Relaxed structures: amorphous SiO2/HfO2 with an oxide layer of 75% Ta and 25% W

Each slab has the added oxide between SiO2 below and HfO2 above. Learned potentials melted, quenched and relaxed it. DFT then relaxed only its middle, for up to 12 steps.

A slab (Hf24O117Si24Ta6W2), relaxed in r2SCAN:
173
Lattice="10.5 0 0 0 10.5 0 0 0 30" pbc="T T F"
O 8.393 4.509 5.107
O 8.244 7.063 5.096
O 7.973 9.884 5.181
O 0.347 5.81 5.318
O 7.394 2.097 5.449
O 5.726 4.216 5.582
O 3.001 4.612 5.611
Si 9.213 5.822 5.633
O 9.852 1.128 5.785
Si 7.237 3.66 5.885
Si 8.273 8.459 5.938
Si 8.248 0.815 5.957
O 0.649 3.451 6.028
Si 1.443 4.853 6.121
O 4.195 2.248 6.218
Si 4.308 3.884 6.305
O 9.821 8.393 6.375
Si 0.405 1.994 6.665
O 1.873 1.411 6.916
O 1.326 9.439 7.185
Si 3.43 1.327 7.305
O 9.158 5.789 7.26
O 7.431 8.527 7.353
O 3.8 10.243 7.41
O 7.784 0.582 7.511
O 7.485 3.846 7.498
O 1.698 5.361 7.652
Si 0.031 8.687 7.777
O 4.382 4.26 7.909
O 3.086 7.684 7.972
Si 2.68 9.255 8.033
O 10.147 2.132 8.06
Si 8.338 4.94 8.356
Si 7.905 9.722 8.392
Si 1.965 6.646 8.591
O 0.535 7.417 8.648
O 9.495 9.501 8.722
O 3.798 1.893 8.777
Si 4.378 3.354 9.26
O 9.514 4.144 9.339
Si 10.112 2.623 9.534
O 2.258 10.065 9.485
O 7.409 5.365 9.623
O 6.88 9.689 9.617
O 5.89 3.266 9.845
O 1.079 2.172 10.107
O 2.172 6.213 10.113
O 9.01 1.623 10.18
O 3.572 4.109 10.424
Si 1.887 0.78 10.569
Si 6.869 4.223 10.7
Si 3.153 5.487 11.166
Si 6.49 9.625 11.195
O 3.169 1.364 11.349
O 4.348 6.583 11.322
Si 8.351 1.565 11.631
O 6.564 8.036 11.602
O 5.064 10.219 11.634
O 0.934 0.138 11.713
O 7.674 3.112 11.677
O 7.522 0.203 11.848
O 6.354 5.181 11.919
Si 5.729 6.737 12.149
Si 4.38 1.034 12.36
O 5.352 2.341 12.456
O 2.538 5.129 12.601
O 9.438 1.513 12.787
Si 0.274 0.64 13.104
Ta 6.444 3.339 13.723
O 5.574 6.832 13.72
O 3.929 0.739 13.865
O 0.044 9.744 13.903
O 1.039 1.694 14.03
O 8.019 4.531 14.022
Si 2.012 5.038 14.148
O 0.434 5.364 14.111
O 7.117 1.867 14.573
O 5.179 4.017 14.791
O 2.241 3.589 14.891
O 3.851 8.931 14.994
O 2.97 5.908 15.145
Ta 9.28 5.236 15.182
O 9.551 7.187 15.205
Hf 4.58 7.2 15.36
Ta 9.826 8.986 15.465
O 8.135 9.706 15.489
Ta 3.971 0.268 15.753
O 9.525 1.349 15.937
Ta 0.913 2.321 15.855
O 10.08 3.795 16.016
O 2.022 0.725 16.216
O 5.912 0.107 16.277
W 7.755 0.994 16.297
O 4.318 2.089 16.356
Hf 3.805 3.947 16.504
O 6.078 7.885 16.535
O 7.97 5.676 16.604
O 5.034 5.658 16.887
O 0.329 9.231 16.967
O 7.141 2.528 17.073
O 1.914 3.277 17.251
O 3.721 9.737 17.405
Ta 6.654 6.268 17.783
O 7.951 0.228 17.97
Hf 5.827 9.312 18.03
O 1.854 6.891 18.143
Hf 1.782 10.198 18.153
O 0.206 1.22 18.354
O 4.592 3.755 18.503
O 7.344 7.874 18.645
O 2.72 1.329 18.803
Hf 6.086 2.428 18.877
O 10.344 4.631 18.887
O 4.838 7.834 18.887
O 5.373 0.616 19.05
O 10.006 7.51 19.119
O 7.297 5.166 19.234
Hf 1.357 2.816 19.308
W 0.819 6.268 19.386
O 2.167 4.718 19.64
Hf 9.215 0.776 19.795
O 7.868 2.417 19.79
O 2.631 9.547 19.877
Hf 8.906 4.168 20.324
Hf 8.406 7.733 20.421
Hf 3.787 0.778 20.475
Hf 3.902 4.291 20.463
Hf 3.745 7.968 20.539
O 8.187 9.675 20.514
O 10.294 2.584 20.648
O 0.187 10.27 20.67
O 5.168 2.603 20.766
O 2.606 2.54 20.87
O 4.652 6.1 20.865
O 1.699 6.95 20.915
O 9.786 5.876 21.021
O 4.841 9.59 21.178
O 7.162 7.038 21.892
O 9.492 8 22.207
O 8.869 3.841 22.335
O 3.796 4.358 22.481
O 3.814 0.979 22.641
O 6.427 0.977 22.59
O 9.134 1.081 22.619
O 6.325 4.424 22.6
O 3.864 7.828 22.605
Hf 10.222 9.888 22.555
O 1.042 4.451 22.824
Hf 0.373 6.447 22.806
Hf 5.304 2.705 22.977
Hf 5.41 6.238 23.007
O 1.114 0.792 23.148
Hf 10.472 2.649 23.084
Hf 5.211 9.918 23.319
O 1.136 8.396 23.354
Hf 7.985 7.66 23.678
O 6.01 8.187 23.808
Hf 7.896 4.352 24.002
O 9.289 6.084 24.014
Hf 2.59 4.454 24.126
O 8.724 9.559 24.117
Hf 7.764 1.038 24.155
Hf 2.689 1.175 24.287
Hf 2.83 7.801 24.263
O 3.937 2.775 24.517
O 6.658 2.791 24.485
O 6.859 6.026 24.504
O 4.015 6.066 24.526
O 9.133 2.708 24.636
O 1.561 6.21 24.568
O 1.459 2.784 24.689
O 3.391 9.756 24.712
O 6.148 0.095 24.894

A slab (Hf24O117Si24Ta6W2), relaxed in r2SCAN:
173
Lattice="10.5 0 0 0 10.5 0 0 0 30" pbc="T T F"
O 4.413 2.258 5.242
O 3.94 5.146 5.292
O 2.058 3.404 5.431
O 4.41 7.723 5.546
O 5.436 10.142 5.633
O 2.868 0.084 5.703
O 1.858 6.798 5.701
Si 3.628 3.621 5.776
O 9.622 7.086 5.75
O 0.536 1.276 5.939
O 7.02 7.79 5.908
Si 4.308 0.776 5.991
Si 3.434 6.524 6.028
O 0.703 9.109 6.12
Si 5.616 8.594 6.197
O 10.113 3.799 6.271
Si 0.883 2.815 6.36
O 7.891 5.193 6.381
Si 0.564 7.515 6.378
Si 1.424 10.497 6.439
Si 8.194 6.815 6.502
Si 8.693 3.921 7.045
O 8.135 2.381 7.093
O 3.928 3.719 7.365
O 4.317 1.161 7.582
O 3.536 6.479 7.638
O 5.439 8.671 7.814
O 1.507 2.741 7.876
O 0.491 7.145 7.974
O 1.609 0.13 8.061
O 6.822 0.281 8.11
O 8.406 7.182 8.082
Si 4.563 2.6 8.319
Si 7.302 1.797 8.377
O 6.127 2.892 8.417
O 8.848 4.271 8.605
Si 1.221 1.483 8.863
O 10.132 1.517 8.997
Si 9.74 7.282 9.021
Si 6.03 9.64 8.964
Si 3.838 6.546 9.181
O 5.394 6.156 9.516
O 3.435 8.013 9.648
O 4.634 10.235 9.746
O 4.075 2.674 9.85
O 10.091 8.7 9.779
O 7.861 1.682 9.919
O 2.876 5.607 10.062
Si 8.872 4.618 10.17
O 9.622 6.092 10.172
O 6.805 8.932 10.18
O 1.897 1.54 10.312
Si 9.402 1.738 10.416
Si 3.587 9.273 10.601
O 7.361 4.771 10.753
O 9.579 3.312 10.919
Si 6.011 5.64 10.937
Si 0.32 9.483 11.034
O 1.987 9.568 11.01
Si 3.071 2.361 11.081
O 10.014 0.447 11.264
O 2.362 3.702 11.609
Si 3.157 5.103 11.573
O 4.789 4.912 11.715
Si 6.197 8.528 11.654
O 6.446 6.94 11.816
O 4.615 8.884 11.851
O 10.342 8.563 12.297
O 3.739 1.736 12.412
O 7.247 9.188 12.718
O 2.518 5.987 12.753
Ta 8.833 8.434 13.425
Si 3.716 2.224 14.029
O 3.551 3.858 14.215
O 8.22 6.833 14.235
Ta 2.024 5.178 14.468
O 5.115 1.82 14.735
O 9.274 9.497 14.742
O 2.469 1.503 14.759
O 0.929 3.744 14.829
O 0.698 6.534 14.866
O 5.737 6.033 15.906
W 7.413 6.71 15.95
O 7.402 0.63 16.138
O 2.833 5.792 16.085
Hf 1.333 2.275 16.189
O 0.065 0.769 16.401
Ta 5.754 1.322 16.52
O 4.326 0.059 16.556
O 7.442 8.35 16.569
O 2.414 8.668 16.552
Hf 1.192 7.203 16.684
Hf 9.051 10.127 16.753
O 8.476 5.747 16.872
O 5.914 3.222 16.959
Hf 4.485 4.75 17.021
O 3.032 3.12 17.132
O 10.222 3.37 17.153
O 10.176 8.422 17.23
Ta 3.248 9.754 17.869
O 5.859 1.224 18.487
O 5.89 5.146 18.54
O 8.432 1.978 18.6
O 4.528 8.717 18.646
O 1.105 1.921 18.663
O 3.419 5.152 18.668
O 1.027 6.777 18.657
O 8.902 9.986 18.794
O 3.341 0.898 18.911
W 9.963 3.074 18.878
O 1.47 9.631 18.95
Hf 6.687 3.232 19.012
Hf 2.725 3.212 19.219
O 8.582 4.344 19.271
Ta 10.265 8.496 19.32
O 0.925 4.286 19.397
O 8.761 7.397 19.476
O 4.745 3.187 19.792
Hf 4.769 5.413 20.316
Hf 1.488 0.622 20.427
Hf 8.352 0.682 20.399
Hf 4.821 1.196 20.507
O 10.046 1.941 20.507
Ta 1.391 5.975 20.477
O 6.182 7.008 20.527
Hf 8.153 5.896 20.57
O 3.362 7.033 20.572
Hf 4.824 8.428 20.6
O 6.807 1.966 20.691
O 0.586 7.647 20.828
O 2.828 2.03 20.943
O 6.317 9.935 20.922
O 10.114 9.914 20.926
O 2.882 4.642 21.028
O 6.608 4.565 20.989
O 3.323 9.935 21.023
O 10.096 5.279 21.1
O 1.329 0.673 22.646
O 4.83 0.671 22.643
O 8.331 0.671 22.644
O 4.829 5.922 22.648
O 1.329 5.924 22.653
O 8.334 5.921 22.651
O 1.332 3.398 22.846
O 4.83 3.397 22.844
O 8.333 3.396 22.843
O 1.332 8.646 22.843
O 4.832 8.645 22.84
O 8.336 8.644 22.843
Hf 3.081 4.512 23.136
Hf 6.583 4.51 23.134
Hf 10.082 4.512 23.137
Hf 3.082 9.761 23.128
Hf 6.584 9.759 23.128
Hf 10.083 9.761 23.13
Hf 1.331 1.924 24.232
Hf 4.831 1.922 24.229
Hf 8.332 1.922 24.23
Hf 1.332 7.177 24.236
Hf 4.832 7.175 24.232
Hf 8.334 7.174 24.234
O 3.084 0.63 24.599
O 6.582 0.63 24.597
O 10.079 0.628 24.602
O 3.087 5.881 24.608
O 6.579 5.882 24.603
O 10.08 5.879 24.612
O 3.08 3.07 24.659
O 6.582 3.07 24.657
O 10.082 3.069 24.66
O 3.081 8.323 24.656
O 6.584 8.322 24.655
O 10.084 8.321 24.659

A slab (Hf24O117Si24Ta6W2), relaxed in r2SCAN:
173
Lattice="10.5 0 0 0 10.5 0 0 0 30" pbc="T T F"
O 0.461 9.756 5.092
O 0.655 1.933 5.197
O 9.621 7.134 5.287
O 3.019 0.403 5.525
O 9.746 4.379 5.591
Si 1.363 0.512 5.701
Si 9.87 8.713 5.785
O 8.379 9.39 5.775
Si 10.28 2.947 6.182
Si 9.252 5.818 6.235
O 5.738 10.232 6.204
O 7.651 5.815 6.64
O 3.642 8.702 6.643
Si 4.124 10.233 6.582
O 8.962 2.128 6.72
O 4.944 6.432 6.718
Si 7.14 9.61 6.832
O 2.16 6.698 7.181
O 0.056 8.493 7.238
O 1.25 0.537 7.318
Si 6.43 6.566 7.433
Si 3.674 7.267 7.353
O 0.745 3.134 7.497
O 6.796 8.162 7.496
O 10.139 5.967 7.591
Si 0.728 7.141 7.834
O 7.773 0.113 7.946
O 4.055 0.388 8.075
Si 8.644 1.46 8.172
Si 0.999 1.764 8.354
O 7.478 2.417 8.817
O 3.961 7.389 8.948
O 10.031 1.395 9.019
O 6.143 5.999 8.954
O 2.272 1.803 9.368
O 1.01 7.381 9.363
Si 3.688 0.963 9.553
O 4.969 1.939 9.925
Si 5.065 6.751 9.947
Si 6.558 2.217 10.13
O 3.49 10.32 10.713
O 4.274 5.671 10.849
Si 0.892 7.403 10.942
O 5.615 7.905 10.939
O 7.297 1.08 11.061
O 7.011 3.435 11.155
O 9.858 7.275 11.344
O 1.463 8.813 11.431
O 1.686 6.083 11.485
O 9.79 2.099 11.889
Si 3.066 5.399 11.87
Si 2.751 9.596 12.012
O 3.153 3.771 12.154
O 7.769 8.64 12.214
W 8.16 2.329 12.287
Si 6.163 8.52 12.343
O 7.822 6.078 12.44
Si 8.766 7.399 12.497
O 5.662 10.049 12.619
O 2.295 0.322 12.969
O 3.451 8.493 12.987
O 5.061 2.034 13.339
O 8.303 3.801 13.433
O 3.442 5.759 13.425
O 5.812 4.719 13.452
Si 6.002 0.726 13.653
O 7.589 1.166 13.67
Ta 4.261 3.714 13.695
Si 7.383 5.139 13.682
O 5.772 7.608 13.655
O 9.408 7.553 13.964
Si 1.822 0.772 14.427
O 1.652 2.382 14.401
Ta 4.064 7.317 14.568
O 0.432 0.086 14.901
O 7.7 5.923 15.062
O 5.659 0.332 15.156
O 3.448 3.754 15.424
O 8.386 9.497 15.354
O 6.757 3.541 15.495
O 2.171 7.376 15.508
O 2.996 0.464 15.566
Ta 8.485 7.584 15.687
O 4.598 6.02 15.846
O 4.341 8.694 15.814
Ta 9.403 0.437 16.041
Si 4.403 10.263 15.971
Ta 1.316 3.339 16.089
O 0.812 5.08 16.136
O 10.376 2.213 16.395
O 7.886 1.456 16.772
O 9.931 7.297 16.834
O 7.028 7.819 16.934
O 5.003 2.485 17.139
W 7.132 3.126 17.106
Ta 1.368 7.01 17.092
Hf 4.17 4.566 17.227
O 4.864 10.408 17.53
O 8.571 4.07 17.607
O 9.803 10.068 17.57
O 2.277 3.321 17.731
O 6.079 4.54 17.946
O 2.679 5.825 17.928
O 1.883 8.544 18.168
Si 5.041 1.336 18.279
Hf 6.373 7.956 18.734
O 6.454 1.783 18.991
O 0.464 6.086 19.139
O 4.871 6.571 19.187
O 3.785 1.217 19.31
O 7.527 6.371 19.362
O 7.41 9.507 19.384
O 0.765 0.495 19.523
O 4.038 4.045 19.512
Hf 1.943 4.515 19.496
Hf 9.114 5.068 19.479
Hf 9.272 10.093 19.503
Hf 2.585 9.846 19.623
O 0.112 3.507 19.735
O 4.457 8.945 19.899
Hf 5.95 4.92 20.006
O 7.787 3.8 20.241
O 9.882 8.585 20.427
Hf 0.64 1.902 20.918
Hf 3.953 7.292 20.918
Hf 7.147 2.003 21
Hf 0.525 7.145 20.972
O 2.16 8.47 20.981
O 9.102 1.062 21.058
Hf 3.978 2.299 21.056
O 2.182 3.228 21.092
O 2.323 5.924 21.138
O 2.367 0.726 21.435
O 5.658 3.377 21.381
O 9.535 5.79 21.359
O 5.611 0.84 21.455
O 5.548 6.139 21.52
O 0.469 1.92 23.082
O 3.966 1.922 23.079
O 7.468 1.923 23.079
O 0.472 7.173 23.075
O 3.97 7.172 23.077
O 7.472 7.173 23.076
O 0.466 4.645 23.276
O 3.97 4.645 23.275
O 7.467 4.645 23.274
O 0.469 9.893 23.276
O 3.969 9.895 23.272
O 7.471 9.897 23.274
Hf 2.218 0.509 23.563
Hf 5.72 0.509 23.561
Hf 9.22 0.51 23.565
Hf 2.218 5.759 23.559
Hf 5.719 5.76 23.561
Hf 9.216 5.759 23.562
Hf 0.467 3.173 24.666
Hf 3.968 3.172 24.664
Hf 7.466 3.172 24.664
Hf 0.469 8.42 24.663
Hf 3.969 8.423 24.661
Hf 7.47 8.423 24.661
O 2.219 1.877 25.036
O 5.718 1.876 25.034
O 9.22 1.878 25.037
O 2.218 7.127 25.031
O 5.721 7.128 25.032
O 9.219 7.128 25.033
O 2.218 4.318 25.087
O 5.718 4.319 25.088
O 9.215 4.318 25.09
O 2.219 9.568 25.089
O 5.718 9.569 25.086
O 9.218 9.569 25.091

A slab (Hf24O117Si24Ta6W2), relaxed in r2SCAN:
173
Lattice="10.5 0 0 0 10.5 0 0 0 30" pbc="T T F"
O 3.448 8.718 5.34
O 0.634 7.739 5.495
O 6.03 9.548 5.47
O 8.596 8.468 5.828
O 4.009 0.845 5.936
O 7.993 0.663 6.101
Si 2.166 7.961 6.066
Si 4.506 9.771 6.051
O 9.42 3.087 6.22
Si 7.485 9.611 6.242
O 9.349 5.873 6.311
O 2.666 6.396 6.292
O 3.148 3.468 6.404
Si 9.773 7.464 6.384
O 10.472 0.589 6.486
Si 9.185 1.55 6.779
Si 3.411 1.947 6.999
Si 9.834 4.478 7.025
Si 2.521 4.906 7
O 0.948 4.583 7.174
O 1.863 9.152 7.18
Si 1.078 0.036 7.541
O 4.611 9.432 7.649
O 2.069 1.305 7.657
O 7.209 9.273 7.805
O 10.144 7.732 7.961
O 4.399 2.02 8.296
O 8.902 1.745 8.38
O 3.348 5.159 8.357
O 9.188 4.302 8.514
Si 5.838 8.989 8.603
O 0.243 10.16 8.881
O 5.655 7.423 8.992
Si 10.418 8.618 9.276
Si 8.987 3.003 9.425
Si 4.227 1.944 9.895
Si 3.5 4.911 9.963
O 1.119 7.911 10.116
O 5.774 9.645 10.057
O 9.121 8.618 10.222
O 7.671 3.209 10.348
O 3.563 3.351 10.339
O 7.535 6.199 10.35
O 10.302 2.966 10.388
O 4.935 5.449 10.432
Si 5.973 6.665 10.387
O 3.14 0.864 10.453
O 5.693 1.544 10.499
O 2.231 5.607 10.721
Si 6.221 0.148 11.215
Si 1.125 6.674 11.167
O 10.127 6.042 11.251
Si 8.541 6.107 11.619
O 7.733 10.172 11.663
O 5.766 7.491 11.777
Si 8.82 8.979 11.772
Si 2.535 0.921 11.967
Si 10.38 2.606 11.971
Si 7.633 3.236 11.995
O 1.042 1.52 12.103
O 8.842 2.179 12.328
O 8.07 4.769 12.42
O 2.344 9.869 12.399
O 8.329 7.536 12.459
O 10.204 9.354 12.529
O 5.514 0.229 12.671
O 6.247 2.801 12.703
O 1.515 7.353 12.661
O 3.567 1.829 12.844
O 0.18 3.808 13.043
Si 1.195 8.978 13.091
Si 5.134 1.72 13.282
O 3.614 5.002 13.264
Ta 5.882 7.552 13.71
O 4.082 7.719 14.124
Ta 2.864 6.159 14.305
O 6.464 6.06 14.585
O 6.757 8.908 14.588
O 1.317 9.118 14.668
O 8.877 2.739 14.811
O 5.214 1.798 14.874
W 10.225 3.765 14.9
O 1.146 5.355 14.979
O 1.111 2.401 15.092
O 9.048 5.264 15.418
O 3.462 5.761 16.01
O 9.56 8.768 16.054
O 7.569 0.732 16.219
O 6.533 3.805 16.27
Ta 7.435 5.465 16.338
Hf 7.714 9.14 16.414
Ta 6.17 1.838 16.521
Ta 0.836 9.157 16.58
O 7.113 7.263 16.832
O 2.285 0.189 16.917
O 10.327 0.68 16.923
Ta 1.371 1.853 16.885
O 0.047 3.702 16.861
O 1.411 7.441 16.85
Hf 1.687 5.335 16.984
O 5.116 0.441 17.237
O 2.632 3.457 17.361
O 8.085 5.086 18.192
O 5.9 2.592 18.436
O 8.071 9.537 18.403
O 0.422 9.293 18.565
O 8.504 2.1 18.697
O 0.443 5.385 18.652
O 5.396 5.716 18.736
O 3.001 5.779 18.699
O 3.08 8.608 18.718
O 0.65 2.084 18.809
Hf 4.184 3.765 18.932
Hf 9.594 3.829 18.94
O 5.472 8.617 18.88
Hf 4.202 10.427 18.927
Hf 9.572 0.38 18.973
O 3.501 1.844 19.078
W 4.241 7.188 19.344
Hf 6.989 5.558 20.143
Hf 6.981 2.136 20.179
Hf 1.498 8.919 20.242
Hf 7.091 9.092 20.182
Hf 1.534 5.528 20.316
O 7.904 7.28 20.27
O 5.575 0.284 20.43
Hf 1.91 1.912 20.374
O 2.797 3.825 20.405
O 8.11 3.88 20.448
O 2.773 0.016 20.465
O 8.124 0.346 20.523
O 5.508 3.75 20.649
O 0.286 0.244 20.69
O 0.25 3.83 20.707
O 0.413 7.249 20.743
O 2.965 7.211 20.695
O 5.419 7.091 20.777
O 1.419 2.016 22.369
O 6.669 2.006 22.37
O 1.421 5.505 22.364
O 6.67 5.508 22.367
O 1.421 9.008 22.369
O 6.672 9.002 22.37
O 4.144 2.006 22.563
O 9.392 2.011 22.561
O 4.146 5.506 22.56
O 9.395 5.508 22.557
O 4.145 9.005 22.561
O 9.397 9.011 22.563
Hf 0.012 7.257 22.848
Hf 0.009 0.261 22.853
Hf 5.26 0.255 22.854
Hf 0.012 3.76 22.851
Hf 5.261 3.757 22.853
Hf 5.264 7.255 22.853
Hf 2.676 5.505 23.949
Hf 2.675 2.007 23.952
Hf 7.926 2.008 23.953
Hf 7.929 5.506 23.951
Hf 2.677 9.004 23.951
Hf 7.927 9.006 23.952
O 1.383 0.263 24.323
O 6.632 0.257 24.323
O 1.384 3.763 24.326
O 6.635 3.76 24.323
O 1.385 7.257 24.32
O 6.636 7.257 24.327
O 3.823 0.254 24.376
O 9.073 0.259 24.378
O 3.826 3.756 24.377
O 9.076 3.758 24.376
O 3.825 7.255 24.377
O 9.077 7.256 24.373

A slab (Hf24O117Si24Ta6W2), relaxed in r2SCAN:
173
Lattice="10.5 0 0 0 10.5 0 0 0 30" pbc="T T F"
O 6.463 9.793 5.241
O 0.962 0.732 5.294
O 8.982 10.395 5.302
O 3.79 0.089 5.522
O 9.45 2.54 5.542
O 8.366 7.775 5.479
O 7.145 3.904 5.622
Si 7.912 9.303 5.82
Si 9.97 1.032 5.902
O 9.337 5.275 5.852
O 4.889 5.607 5.925
O 4.597 8.189 5.969
Si 5.062 9.721 6.079
Si 2.286 0.317 6.158
O 4.737 3.018 6.165
Si 8.681 3.822 6.189
Si 5.747 4.28 6.356
Si 9.066 6.73 6.533
Si 4.341 6.861 6.83
O 0.046 7.358 6.864
O 1.889 9.407 6.87
O 2.49 1.681 7.032
O 2.732 6.909 7.175
Si 3.699 2.698 7.354
Si 1.471 7.931 7.427
O 9.979 0.842 7.518
O 7.829 9.237 7.453
O 5.452 10.163 7.618
O 8.748 3.639 7.809
O 8.011 6.479 7.793
O 3.157 4.156 7.895
O 6.177 4.528 7.907
O 5.326 6.929 8.139
O 0.675 4.201 8.533
Si 6.609 5.971 8.514
Si 6.807 9.943 8.508
O 4.516 2.015 8.573
O 7.617 0.826 8.819
Si 9.242 0.901 8.955
O 1.244 8.266 9.006
Si 9.725 3.762 9.072
Si 2.13 4.181 9.192
O 9.656 2.273 9.746
O 9.82 10.083 9.684
O 2.086 2.755 9.971
O 6.885 9.084 9.96
Si 4.87 2.369 10.13
O 9.263 4.956 10.052
O 6.71 5.745 10.05
Si 0.733 9.374 10.066
O 2.154 5.438 10.231
O 1.789 0.1 10.262
O 4.491 3.926 10.503
O 6.396 2.217 10.712
Si 2.338 1.464 10.897
Si 8.031 5.509 10.926
O 3.949 1.362 11.033
O 0.509 8.588 11.442
Si 7.48 8.553 11.438
O 8.228 7.034 11.454
Si 1.917 5.623 11.829
O 7.676 4.291 11.925
Si 6.785 2.947 12.119
Si 4.533 4.467 12.069
O 8.657 9.434 12.139
O 1.635 1.817 12.345
O 5.358 5.81 12.302
O 0.436 5.428 12.422
O 2.514 7.039 12.436
O 2.982 4.573 12.553
O 6.337 8.419 12.582
Si 10.121 8.994 12.745
O 5.375 3.307 12.856
O 7.628 2.047 13.156
O 0.313 10.258 13.467
O 10.115 7.694 13.734
Hf 6.265 6.84 13.754
W 1.221 1.391 14.095
O 9.617 3.895 14.093
Ta 10.06 5.783 14.201
O 8.071 5.97 14.163
Ta 2.773 6.871 14.308
O 2.517 0.351 14.697
O 4.483 6.377 14.701
Ta 8.42 2.576 14.776
O 10.053 1.606 14.926
O 1.439 5.763 14.946
O 1.885 2.873 14.952
O 2.587 8.465 15.15
O 7.619 0.989 15.783
O 7.57 3.946 15.768
O 6.704 7.161 15.772
O 9.704 5.773 16.2
Ta 7.759 5.806 16.437
Ta 1.755 9.771 16.384
O 0.21 8.908 16.705
O 1.224 1.074 16.784
O 4.375 2.026 16.922
Hf 2.444 2.708 16.981
O 5.662 9.695 17.147
W 7.299 0.006 17.27
O 8.053 8.849 17.359
O 6.509 5.331 17.786
O 2.796 9.416 17.839
O 9.049 0.319 18.234
O 0.976 3.524 18.274
O 8.721 6.711 18.409
O 6.647 1.17 18.525
O 3.622 3.91 18.483
O 8.985 3.612 18.613
O 3.628 6.852 18.613
Hf 4.564 8.764 18.637
Hf 9.767 8.879 18.59
O 2.701 1.619 18.677
Ta 4.77 1.892 18.774
Hf 10.213 5.322 18.849
O 0.67 7.304 19.031
Hf 10.182 1.789 19.137
Hf 5.054 5.362 19.142
O 5.989 7.632 19.41
O 0.646 10.25 19.399
O 4.543 0.077 19.474
O 5.859 3.305 19.481
Hf 2.429 0.248 20.181
Hf 2.345 3.507 20.158
Hf 7.698 3.651 20.206
Hf 2.303 6.916 20.167
Hf 7.688 7.022 20.196
O 1.143 5.17 20.265
O 8.915 8.624 20.451
O 3.23 8.762 20.508
O 1.092 1.955 20.578
O 8.888 2.017 20.623
O 9.033 5.328 20.583
O 6.505 5.372 20.551
O 3.797 2.061 20.705
O 3.636 5.313 20.701
O 2.487 0.111 22.315
O 7.74 0.116 22.301
O 2.488 3.6 22.322
O 7.74 3.612 22.301
O 2.49 7.098 22.315
O 7.742 7.11 22.299
O 5.011 0.112 22.499
O 10.265 0.112 22.511
O 5.013 3.61 22.505
O 10.266 3.61 22.514
O 5.014 7.108 22.495
O 10.268 7.113 22.506
Hf 3.893 1.86 22.801
Hf 9.149 1.862 22.793
Hf 3.895 5.358 22.8
Hf 9.151 5.362 22.789
Hf 3.897 8.858 22.792
Hf 9.152 8.862 22.79
Hf 1.233 0.108 23.902
Hf 6.481 0.113 23.884
Hf 1.231 3.607 23.906
Hf 6.484 3.613 23.886
Hf 1.232 7.107 23.9
Hf 6.484 7.112 23.881
O 0.081 1.859 24.33
O 2.524 1.853 24.279
O 5.332 1.862 24.32
O 7.771 1.866 24.258
O 0.08 5.362 24.326
O 2.523 5.357 24.274
O 5.333 5.365 24.32
O 7.772 5.366 24.253
O 0.081 8.86 24.327
O 2.524 8.854 24.263
O 5.333 8.862 24.314
O 7.771 8.863 24.251
